Relaxed structures from a DFT study of CCHCCO adsorbed on Ru(10-11)

They can include metastable forms and reference structures, such as a clean host or a free molecule. Learned potentials proposed many of the starting structures, and made any amorphous part.

A slab (C4HORu56), relaxed in rev-vdW-DF2 with the first 28 atoms held:
62
Lattice="9.7555 0 0 -4.8777 9.4871 0 0 0 22.5" pbc="T T F"
Ru 3.493 0 6
Ru 8.371 1.355 6
Ru 3.493 2.711 6
Ru -1.385 4.066 6
Ru 3.493 5.421 6
Ru -1.385 6.777 6
Ru 3.493 8.132 6
Ru 0.866 0 6.343
Ru 5.743 1.355 6.343
Ru 0.866 2.711 6.343
Ru 5.744 4.066 6.343
Ru 0.866 5.421 6.343
Ru 5.744 6.777 6.343
Ru 0.866 8.132 6.343
Ru 7.241 0 8.058
Ru 2.363 1.355 8.058
Ru 7.241 2.711 8.058
Ru 2.363 4.066 8.058
Ru -2.515 5.421 8.058
Ru 2.363 6.777 8.058
Ru -2.515 8.132 8.058
Ru 4.614 0 8.401
Ru -0.264 1.355 8.401
Ru 4.614 2.711 8.401
Ru -0.264 4.066 8.401
Ru 4.614 5.421 8.401
Ru -0.264 6.777 8.401
Ru 4.614 8.132 8.401
Ru 6.094 1.353 10.139
Ru 6.121 6.775 10.117
Ru 1.213 8.144 10.143
Ru 1.237 2.729 10.175
Ru 6.091 4.068 10.15
Ru 1.222 5.428 10.159
Ru -3.633 9.483 10.155
Ru 8.349 0.008 10.45
Ru 3.458 1.365 10.492
Ru 8.353 2.714 10.482
Ru 3.482 4.097 10.456
Ru -1.406 5.42 10.492
Ru 3.464 6.792 10.486
Ru -1.394 8.112 10.459
Ru 5.011 2.714 12.14
Ru 0.122 4.097 12.147
Ru 4.994 5.414 12.128
Ru 0.107 9.478 12.136
Ru 0.097 1.378 12.166
Ru 0.137 6.808 12.15
Ru 4.988 8.107 12.167
Ru 7.198 1.375 12.442
Ru 7.213 4.072 12.42
Ru 2.333 5.435 12.427
Ru -2.559 6.782 12.415
Ru 2.383 2.76 12.541
Ru 2.374 8.138 12.515
Ru -2.521 9.472 12.504
C 3.844 9.421 13.325
C 1.161 0.82 13.98
C -0.247 0.702 14.265
C 2.059 1.873 14.396
H 9.05 1.319 15.049
O 2.605 2.255 15.402

A slab (C4HORu56), relaxed in rev-vdW-DF2 with the first 28 atoms held:
62
Lattice="9.7555 0 0 -4.8777 9.4871 0 0 0 22.5" pbc="T T F"
Ru 3.493 0 6
Ru 8.371 1.355 6
Ru 3.493 2.711 6
Ru -1.385 4.066 6
Ru 3.493 5.421 6
Ru -1.385 6.777 6
Ru 3.493 8.132 6
Ru 0.866 0 6.343
Ru 5.743 1.355 6.343
Ru 0.866 2.711 6.343
Ru 5.744 4.066 6.343
Ru 0.866 5.421 6.343
Ru 5.744 6.777 6.343
Ru 0.866 8.132 6.343
Ru 7.241 0 8.058
Ru 2.363 1.355 8.058
Ru 7.241 2.711 8.058
Ru 2.363 4.066 8.058
Ru -2.515 5.421 8.058
Ru 2.363 6.777 8.058
Ru -2.515 8.132 8.058
Ru 4.614 0 8.401
Ru -0.264 1.355 8.401
Ru 4.614 2.711 8.401
Ru -0.264 4.066 8.401
Ru 4.614 5.421 8.401
Ru -0.264 6.777 8.401
Ru 4.614 8.132 8.401
Ru 6.112 1.362 10.141
Ru 1.211 2.725 10.134
Ru 6.121 4.056 10.142
Ru 1.214 5.42 10.139
Ru 1.216 0.003 10.152
Ru 6.127 6.803 10.165
Ru 1.207 8.135 10.155
Ru 8.343 0.001 10.493
Ru 3.469 1.376 10.492
Ru 8.355 2.695 10.46
Ru 3.483 4.074 10.454
Ru -1.413 5.429 10.492
Ru 3.464 6.787 10.476
Ru -1.387 8.174 10.453
Ru 0.117 1.368 12.146
Ru 0.115 4.064 12.135
Ru 5.021 5.417 12.114
Ru 0.126 6.773 12.141
Ru 4.997 8.155 12.146
Ru 0.125 9.479 12.144
Ru 4.997 2.711 12.205
Ru 2.333 0.009 12.424
Ru 7.229 1.329 12.436
Ru 2.342 8.123 12.42
Ru 2.329 2.683 12.476
Ru 7.264 4.074 12.496
Ru 2.366 5.432 12.477
Ru -2.524 6.805 12.538
C 3.689 4.011 13.322
C 5.845 4.75 13.886
C 4.8 3.78 14.217
C 6.638 5.849 14.311
H 4.798 3.109 15.084
O -2.712 6.392 15.319

A slab (C4HORu56), relaxed in rev-vdW-DF2 with the first 28 atoms held:
62
Lattice="9.7555 0 0 -4.8777 9.4871 0 0 0 22.5" pbc="T T F"
Ru 3.493 0 6
Ru 8.371 1.355 6
Ru 3.493 2.711 6
Ru -1.385 4.066 6
Ru 3.493 5.421 6
Ru -1.385 6.777 6
Ru 3.493 8.132 6
Ru 0.866 0 6.343
Ru 5.743 1.355 6.343
Ru 0.866 2.711 6.343
Ru 5.744 4.066 6.343
Ru 0.866 5.421 6.343
Ru 5.744 6.777 6.343
Ru 0.866 8.132 6.343
Ru 7.241 0 8.058
Ru 2.363 1.355 8.058
Ru 7.241 2.711 8.058
Ru 2.363 4.066 8.058
Ru -2.515 5.421 8.058
Ru 2.363 6.777 8.058
Ru -2.515 8.132 8.058
Ru 4.614 0 8.401
Ru -0.264 1.355 8.401
Ru 4.614 2.711 8.401
Ru -0.264 4.066 8.401
Ru 4.614 5.421 8.401
Ru -0.264 6.777 8.401
Ru 4.614 8.132 8.401
Ru 1.232 5.416 10.14
Ru 6.121 6.788 10.114
Ru 1.21 0.012 10.151
Ru 6.121 1.347 10.171
Ru 1.224 2.718 10.155
Ru 6.122 4.097 10.166
Ru 1.221 8.141 10.156
Ru -1.379 5.467 10.421
Ru 3.482 9.456 10.445
Ru 3.475 1.381 10.502
Ru 8.338 2.71 10.464
Ru 3.485 4.07 10.492
Ru 3.482 6.755 10.497
Ru -1.409 8.158 10.485
Ru 0.096 1.331 12.134
Ru 0.108 4.097 12.122
Ru 0.112 6.775 12.13
Ru 4.993 8.133 12.137
Ru 0.114 9.474 12.148
Ru 4.988 2.697 12.183
Ru 5.021 5.41 12.254
Ru -2.55 6.757 12.409
Ru 2.334 8.154 12.43
Ru -2.55 9.461 12.423
Ru 7.263 1.331 12.539
Ru 2.311 2.654 12.472
Ru 7.318 4.078 12.492
Ru 2.325 5.523 12.508
C 6.474 2.779 13.72
C 4.457 4.12 13.777
C 3.006 4.138 13.859
C 5.222 3.036 14.355
O 2.251 3.358 14.553
H 4.769 2.364 15.094

A slab (C4HORu56), relaxed in rev-vdW-DF2 with the first 28 atoms held:
62
Lattice="9.7555 0 0 -4.8777 9.4871 0 0 0 22.5" pbc="T T F"
Ru 3.493 0 6
Ru 8.371 1.355 6
Ru 3.493 2.711 6
Ru -1.385 4.066 6
Ru 3.493 5.421 6
Ru -1.385 6.777 6
Ru 3.493 8.132 6
Ru 0.866 0 6.343
Ru 5.743 1.355 6.343
Ru 0.866 2.711 6.343
Ru 5.744 4.066 6.343
Ru 0.866 5.421 6.343
Ru 5.744 6.777 6.343
Ru 0.866 8.132 6.343
Ru 7.241 0 8.058
Ru 2.363 1.355 8.058
Ru 7.241 2.711 8.058
Ru 2.363 4.066 8.058
Ru -2.515 5.421 8.058
Ru 2.363 6.777 8.058
Ru -2.515 8.132 8.058
Ru 4.614 0 8.401
Ru -0.264 1.355 8.401
Ru 4.614 2.711 8.401
Ru -0.264 4.066 8.401
Ru 4.614 5.421 8.401
Ru -0.264 6.777 8.401
Ru 4.614 8.132 8.401
Ru 6.106 4.067 10.119
Ru 1.252 5.445 10.116
Ru 6.095 6.767 10.139
Ru 1.228 8.144 10.127
Ru -3.648 9.483 10.125
Ru 6.097 1.37 10.152
Ru 1.234 2.719 10.158
Ru 8.352 0.026 10.503
Ru 3.473 1.35 10.475
Ru 8.35 2.706 10.499
Ru 3.487 4.067 10.472
Ru -1.391 5.41 10.471
Ru 3.477 6.798 10.474
Ru -1.402 8.111 10.487
Ru 5.018 2.724 12.14
Ru 5.003 5.422 12.128
Ru 4.997 8.117 12.143
Ru 0.099 9.482 12.141
Ru 0.131 1.356 12.228
Ru 0.167 4.058 12.212
Ru 0.121 6.764 12.227
Ru 2.322 0.013 12.414
Ru 2.407 2.702 12.439
Ru 2.374 5.415 12.42
Ru 2.314 8.101 12.415
Ru 7.207 1.284 12.49
Ru 7.276 4.1 12.516
Ru -2.529 6.87 12.481
C -1.18 5.626 13.39
C -0.904 3.393 13.82
C 8.67 1.971 13.89
C -1.411 4.601 14.395
O 8.01 1.24 14.68
H -1.916 4.737 15.357

A slab (C4HORu56), relaxed in rev-vdW-DF2 with the first 28 atoms held:
62
Lattice="9.7555 0 0 -4.8777 9.4871 0 0 0 22.5" pbc="T T F"
Ru 3.493 0 6
Ru 8.371 1.355 6
Ru 3.493 2.711 6
Ru -1.385 4.066 6
Ru 3.493 5.421 6
Ru -1.385 6.777 6
Ru 3.493 8.132 6
Ru 0.866 0 6.343
Ru 5.743 1.355 6.343
Ru 0.866 2.711 6.343
Ru 5.744 4.066 6.343
Ru 0.866 5.421 6.343
Ru 5.744 6.777 6.343
Ru 0.866 8.132 6.343
Ru 7.241 0 8.058
Ru 2.363 1.355 8.058
Ru 7.241 2.711 8.058
Ru 2.363 4.066 8.058
Ru -2.515 5.421 8.058
Ru 2.363 6.777 8.058
Ru -2.515 8.132 8.058
Ru 4.614 0 8.401
Ru -0.264 1.355 8.401
Ru 4.614 2.711 8.401
Ru -0.264 4.066 8.401
Ru 4.614 5.421 8.401
Ru -0.264 6.777 8.401
Ru 4.614 8.132 8.401
Ru 1.235 2.717 10.141
Ru 6.089 4.081 10.134
Ru 1.244 5.412 10.142
Ru 6.091 6.776 10.138
Ru 1.208 0.004 10.155
Ru 6.093 1.359 10.152
Ru 1.249 8.158 10.165
Ru 8.369 0.042 10.454
Ru 3.466 1.356 10.493
Ru 8.347 2.731 10.492
Ru 3.478 4.051 10.46
Ru -1.395 5.429 10.454
Ru 3.465 6.784 10.492
Ru -1.413 8.142 10.476
Ru 4.998 0.023 12.146
Ru 0.125 1.347 12.144
Ru 4.995 2.724 12.146
Ru 4.993 5.419 12.134
Ru 0.144 6.772 12.115
Ru 5.005 8.129 12.141
Ru 0.12 4.066 12.205
Ru 7.21 1.364 12.424
Ru 2.352 2.685 12.436
Ru -2.535 9.478 12.42
Ru 7.207 4.039 12.476
Ru 2.387 5.429 12.496
Ru -2.512 6.787 12.477
Ru 2.354 8.161 12.538
C -1.188 5.366 13.322
C 0.969 6.103 13.886
C -0.077 5.134 14.217
C 1.762 7.202 14.311
H -0.077 4.462 15.083
O 2.172 7.743 15.318
